Relaxed structures: In0.8125Ga0.1875As0.5P0.5/In0.6875Ga0.3125As0.5P0.5 on InP(001)

Each layer is strained to the substrate's lattice, and an alloy is one quasirandom cell.

A superlattice of the two layers (As26Ga10In38P22), relaxed in r2SCAN:
96
Lattice="8.3226 0 0 0 8.3226 0 0 0 35.1659" pbc="T T T"
Ga 8.248 4.23 0.75
In 4.221 4.199 0.786
In 8.301 8.261 0.76
In 4.169 8.274 0.858
As 1.964 4.224 2.143
P 6.355 4.191 2.173
P 2.036 8.271 2.255
P 6.276 8.302 2.277
In 2.021 2.076 3.64
In 6.301 2.117 3.641
In 6.315 6.212 3.714
In 2.001 6.253 3.802
As 4.165 2.08 5.122
As 4.194 6.265 5.22
As 8.319 2.173 5.277
P 8.28 6.163 5.322
In 4.183 4.137 6.698
Ga 8.295 4.202 6.666
In 8.264 8.304 6.715
In 4.239 0.05 6.763
As 1.968 4.184 8.076
As 6.351 4.083 8.17
As 2.065 8.313 8.202
P 6.282 0.104 8.292
Ga 6.338 2.079 9.621
In 1.992 2.128 9.662
In 2.038 6.205 9.714
In 6.275 6.262 9.655
As 4.274 2.094 10.97
P 8.205 2.169 11.103
P 4.173 6.246 11.073
P 8.298 6.16 11.195
In 8.296 0.028 12.533
Ga 8.243 4.144 12.466
In 4.227 4.185 12.521
In 4.178 8.314 12.534
As 1.959 4.134 13.859
P 6.361 4.172 13.906
P 2.072 0.02 13.968
P 6.242 8.318 14.011
In 6.266 2.116 15.397
In 2.004 6.25 15.405
In 6.321 6.212 15.426
In 2.062 2.068 15.463
As 4.16 6.191 16.879
As 4.192 2.123 16.969
As 8.295 2.088 17.014
P 0.004 6.235 16.965
In 4.204 8.28 18.417
In 0.009 4.222 18.51
In 8.283 8.262 18.48
In 4.157 4.2 18.553
As 2.105 8.31 19.935
P 2.069 4.179 19.981
As 6.259 4.266 20.123
As 6.218 8.212 20.076
In 2.099 2.109 21.432
In 6.225 2.056 21.549
In 2.068 6.22 21.474
Ga 6.264 6.262 21.561
P 8.254 6.321 22.874
As 0.048 1.982 23.012
As 4.231 6.223 22.971
As 4.114 2.094 23.089
In 0.007 4.238 24.346
Ga 0.058 8.217 24.299
Ga 4.102 8.277 24.345
Ga 4.152 4.199 24.405
As 6.255 8.301 25.585
P 6.15 4.173 25.674
P 2.17 4.276 25.736
P 2.071 8.185 25.651
In 2.072 2.05 27.044
In 6.264 2.096 27.099
Ga 2.105 6.249 27.079
In 6.218 6.219 27.145
P 0.123 6.221 28.418
P 0.016 2.091 28.537
P 4.037 6.258 28.482
As 4.158 2.056 28.617
In 0.02 8.279 29.913
In 0.059 4.196 29.967
In 4.105 4.248 30.03
In 4.15 8.223 30.079
P 2.061 4.178 31.506
As 6.264 4.284 31.516
As 6.307 8.18 31.556
As 2.024 8.308 31.555
In 6.261 2.084 32.949
In 2.055 2.145 33.001
In 2 6.179 33.043
Ga 6.324 6.214 33.03
As 4.264 6.254 34.373
As 4.171 2.06 34.494
P 8.212 6.138 34.486
As 8.301 2.183 34.565
